Relaxed structures: P-4m2 AlInP2(112) [zincblende (110)] on P63/mmc MoSe2(0001)

2 cells of AlInP2(112) on 10 of MoSe2(0001), with [1-10] along [1-100]; the film is strained by +3.2% and +1.4% in the plane and −1.2% along its normal. The learned potential PET-MAD placed the film on the substrate, for up to three pairs of terminations. DFT then relaxed up to 6 Å on each side of the interface, with the rest of the substrate held and the rest of the film rigid, and the same atoms of each slab alone.

The interface (18 Al, 18 In, 40 Mo, 36 P and 80 Se atoms), relaxed in r2SCAN+rVV10:
192
Lattice="0 5.733 0 -16.5498 0 0 0 0 56" pbc="T T F"
Se -14.89 0.955 6.886
Se -11.58 0.955 6.886
Se -8.27 0.955 6.886
Se -4.96 0.955 6.886
Se -1.65 0.955 6.886
Se -16.545 3.822 6.886
Se -13.235 3.822 6.886
Se -9.925 3.822 6.886
Se -6.615 3.822 6.886
Se -3.305 3.822 6.886
Mo -16.547 1.91 8.54
Mo -13.237 1.91 8.54
Mo -9.927 1.91 8.54
Mo -6.617 1.91 8.54
Mo -3.307 1.91 8.54
Mo -14.892 4.777 8.54
Mo -11.582 4.777 8.54
Mo -8.272 4.777 8.54
Mo -4.962 4.777 8.54
Mo -1.652 4.777 8.54
Se -14.892 0.954 10.189
Se -11.582 0.954 10.189
Se -8.273 0.954 10.189
Se -4.963 0.954 10.189
Se -1.653 0.954 10.189
Se -16.547 3.821 10.189
Se -13.237 3.821 10.189
Se -9.928 3.821 10.189
Se -6.617 3.821 10.189
Se -3.308 3.821 10.189
Se -13.24 1.911 13.474
Se -9.93 1.911 13.474
Se -6.62 1.911 13.474
Se -3.31 1.911 13.474
Se 0 1.911 13.474
Se -14.895 4.777 13.474
Se -11.585 4.777 13.474
Se -8.275 4.777 13.474
Se -4.965 4.777 13.474
Se -1.655 4.777 13.474
Mo -14.895 0.956 15.133
Mo -11.585 0.956 15.133
Mo -8.275 0.956 15.133
Mo -4.965 0.956 15.133
Mo -1.655 0.956 15.133
Mo -13.24 3.822 15.133
Mo -9.93 3.822 15.133
Mo -6.62 3.822 15.133
Mo -3.31 3.822 15.133
Mo 0 3.822 15.133
Se -13.24 1.911 16.793
Se -9.93 1.911 16.793
Se -6.62 1.911 16.793
Se -3.31 1.911 16.793
Se 0 1.911 16.793
Se -14.895 4.777 16.793
Se -11.585 4.777 16.793
Se -8.275 4.777 16.793
Se -4.965 4.777 16.793
Se -1.655 4.777 16.793
Se -14.895 0.956 20.037
Se -11.585 0.956 20.037
Se -8.275 0.956 20.037
Se -4.965 0.956 20.037
Se -1.655 0.956 20.037
Se -13.24 3.822 20.037
Se -9.93 3.822 20.037
Se -6.62 3.822 20.037
Se -3.31 3.822 20.037
Se 0 3.822 20.037
Mo -13.24 1.911 21.696
Mo -9.93 1.911 21.696
Mo -6.62 1.911 21.696
Mo -3.31 1.911 21.696
Mo 0 1.911 21.696
Mo -14.895 4.777 21.696
Mo -11.585 4.777 21.696
Mo -8.275 4.777 21.696
Mo -4.965 4.777 21.696
Mo -1.655 4.777 21.696
Se -14.895 0.956 23.355
Se -11.585 0.956 23.355
Se -8.275 0.956 23.355
Se -4.965 0.956 23.355
Se -1.655 0.956 23.355
Se -13.24 3.822 23.355
Se -9.93 3.822 23.355
Se -6.62 3.822 23.355
Se -3.31 3.822 23.355
Se 0 3.822 23.355
Se -13.241 1.915 26.568
Se -9.934 1.906 26.567
Se -6.626 1.907 26.567
Se -3.315 1.914 26.571
Se -0.007 1.92 26.572
Se -8.28 4.749 26.595
Se -14.898 4.778 26.579
Se -11.588 4.761 26.586
Se -4.971 4.76 26.587
Se -1.661 4.778 26.583
Mo -8.279 0.944 28.216
Mo -14.898 0.969 28.222
Mo -11.588 0.952 28.221
Mo -4.971 0.952 28.219
Mo -1.66 0.965 28.228
Mo -13.247 3.814 28.242
Mo -3.311 3.814 28.244
Mo -0.004 3.824 28.237
Mo -9.941 3.799 28.253
Mo -6.62 3.799 28.255
Se -13.237 1.898 29.89
Se -9.928 1.878 29.883
Se -6.631 1.877 29.884
Se -3.325 1.896 29.89
Se -0.003 1.911 29.897
Se -14.904 4.801 29.875
Se -11.602 4.783 29.897
Se -8.283 4.772 29.902
Se -4.958 4.785 29.893
Se -1.652 4.796 29.888
P -14.397 3.324 32.865
P -6.092 3.328 32.889
P -10.515 3.125 33.003
P -2.216 3.127 32.997
In -8.346 4.386 33.337
In -0.072 4.391 33.415
Al -12.412 4.388 33.526
Al -4.118 4.388 33.547
P -12.342 0.502 34.966
P -4.066 0.508 34.974
In -14.51 1.88 34.964
Al -10.365 1.896 35.011
In -6.252 1.872 34.966
Al -2.098 1.903 35.018
P -8.409 0.479 35.1
P -0.13 0.505 35.131
P -10.28 3.341 36.941
P -2.006 3.348 36.945
In -12.457 4.721 37.045
In -4.188 4.721 37.047
Al -8.308 4.758 37.029
Al -0.031 4.76 37.039
P -14.62 3.328 37.09
P -6.348 3.324 37.09
P -16.491 0.48 38.927
P -8.216 0.48 38.927
Al -14.525 1.901 39.005
In -10.382 1.868 39.011
Al -6.25 1.901 39.005
In -2.107 1.868 39.011
P -12.555 0.491 39.089
P -4.28 0.491 39.089
P -14.434 3.347 40.908
P -6.159 3.347 40.908
In -8.324 4.734 40.992
In -0.05 4.734 40.992
Al -12.468 4.768 40.986
Al -4.193 4.768 40.986
P -10.498 3.358 41.071
P -2.223 3.358 41.071
P -12.377 0.48 42.889
P -4.102 0.48 42.889
In -14.542 1.868 42.974
Al -10.411 1.901 42.967
In -6.267 1.868 42.974
Al -2.136 1.901 42.967
P -8.441 0.491 43.052
P -0.166 0.491 43.052
P -10.311 3.314 44.891
P -2.036 3.314 44.891
In -12.472 4.709 44.923
In -4.198 4.709 44.923
Al -8.351 4.757 44.927
Al -0.076 4.757 44.927
P -14.652 3.334 45.05
P -6.378 3.334 45.05
P -16.533 0.493 46.841
P -8.258 0.493 46.841
P -12.592 0.475 47.009
P -4.317 0.475 47.009
Al -14.554 1.883 46.985
In -10.432 1.864 47.022
Al -6.279 1.883 46.985
In -2.157 1.864 47.022
Al -12.531 4.351 48.447
Al -4.257 4.351 48.447
In -8.329 4.344 48.505
In -0.054 4.344 48.505
P -14.451 3.118 49.007
P -6.176 3.118 49.007
P -10.547 3.304 49.142
P -2.272 3.304 49.142

The strained slab of P-4m2 AlInP2(112) [zincblende (110)] alone (18 Al, 18 In and 36 P atoms), relaxed in r2SCAN+rVV10:
72
Lattice="0 5.733 0 -16.5498 0 0 0 0 30.24" pbc="T T F"
P -14.391 3.318 6.956
P -6.117 3.318 6.956
P -10.496 3.117 7.1
P -2.221 3.118 7.1
In -8.34 4.349 7.585
In -0.065 4.35 7.585
Al -12.41 4.353 7.677
Al -4.136 4.353 7.677
P -12.346 0.489 9.098
P -4.071 0.489 9.098
In -14.513 1.875 9.069
Al -10.378 1.894 9.125
In -6.238 1.875 9.069
Al -2.103 1.895 9.125
P -8.406 0.495 9.266
P -0.131 0.496 9.266
P -10.286 3.338 11.066
P -2.011 3.338 11.066
P -14.623 3.318 11.211
P -6.348 3.318 11.211
In -12.464 4.718 11.183
In -4.189 4.718 11.182
Al -8.31 4.755 11.174
Al -0.035 4.755 11.174
P -16.496 0.481 13.057
P -8.221 0.481 13.057
Al -14.53 1.902 13.135
In -10.386 1.869 13.142
Al -6.255 1.902 13.135
In -2.111 1.869 13.142
P -12.56 0.492 13.22
P -4.285 0.492 13.22
P -14.439 3.348 15.038
P -6.164 3.348 15.038
In -8.329 4.735 15.123
In -0.054 4.735 15.123
Al -12.473 4.769 15.116
Al -4.198 4.769 15.116
P -10.502 3.359 15.201
P -2.228 3.359 15.201
P -12.382 0.481 17.02
P -4.107 0.481 17.02
In -14.547 1.869 17.104
Al -10.416 1.902 17.098
In -6.272 1.869 17.104
Al -2.141 1.902 17.098
P -8.445 0.492 17.183
P -0.17 0.492 17.183
P -10.316 3.315 19.021
P -2.041 3.315 19.021
In -12.477 4.71 19.053
In -4.202 4.71 19.053
Al -8.356 4.758 19.057
Al -0.081 4.758 19.057
P -14.657 3.335 19.181
P -6.382 3.335 19.181
P -16.538 0.494 20.971
P -8.263 0.494 20.971
P -12.597 0.476 21.14
P -4.322 0.476 21.14
Al -14.559 1.884 21.116
Al -6.284 1.884 21.116
In -10.437 1.865 21.153
In -2.162 1.865 21.153
In -8.334 4.345 22.636
In -0.059 4.345 22.636
Al -12.536 4.352 22.578
Al -4.261 4.352 22.578
P -14.456 3.119 23.138
P -6.181 3.119 23.138
P -10.552 3.305 23.272
P -2.277 3.305 23.272
